Relaxed surfaces of PdGe (Pnma)

Miller indices refer to the conventional cell with roughly a = 5.8 Å, b = 3.5 Å, c = 6.3 Å. A slab's termination, or an adsorbate's site, needn't be the most stable one. Unless it was free, the lattice is the bulk crystal's, which may come from another functional.

A (011) slab with CH3 added as an adsorbate (CGe24H3Pd24), relaxed in r2SCAN with the first 24 atoms held:
52
Lattice="5.7636 7.2161 0 -5.7636 7.2161 0 0 0 22.5275" pbc="T T F"
Ge -1.012 4.334 6.022
Ge -1.87 7.942 6.022
Ge 3.894 7.942 6.022
Ge -1.012 11.55 6.022
Pd -0.027 2.158 6.925
Pd -2.855 5.766 6.925
Pd 2.909 5.766 6.925
Pd -0.027 9.374 6.925
Pd -0.07 6.499 7.123
Pd -2.812 10.107 7.123
Pd 2.951 10.107 7.123
Pd -0.07 13.715 7.123
Ge 1.059 4.344 7.816
Ge -3.941 7.952 7.816
Ge 1.823 7.952 7.816
Ge 1.059 11.56 7.816
Ge -1.108 2.739 9.063
Ge -1.774 6.347 9.063
Ge 3.99 6.347 9.063
Ge -1.108 9.955 9.063
Pd 0.029 0.619 9.872
Pd -2.911 4.227 9.872
Pd 2.853 4.227 9.872
Pd 0.029 7.835 9.872
Pd 2.92 8.438 10.148
Pd -0.036 4.818 10.169
Pd -2.862 8.437 10.152
Pd -0.03 12.046 10.156
Ge 1.116 9.938 10.947
Ge 1.11 2.707 10.981
Ge -3.992 6.32 10.973
Ge 1.775 6.31 10.959
Ge -1.837 4.698 12.225
Ge -1.066 8.307 12.217
Ge 4.684 8.323 12.228
Ge -1.843 11.925 12.212
Pd 0.064 6.155 12.895
Pd -2.948 9.764 12.918
Pd 2.785 9.778 12.939
Pd 0.051 13.382 12.889
Pd 0.022 3.284 13.118
Pd -2.913 6.892 13.113
Pd 2.846 6.877 13.113
Pd 0.023 10.501 13.076
Ge 1.863 4.719 14.017
Ge -4.757 8.324 14.011
Ge 1.009 8.308 13.993
Ge 1.852 11.944 14.005
C 0.5 8.311 15.892
H -0.577 8.448 15.978
H 0.782 7.358 16.337
H 1.017 9.125 16.398
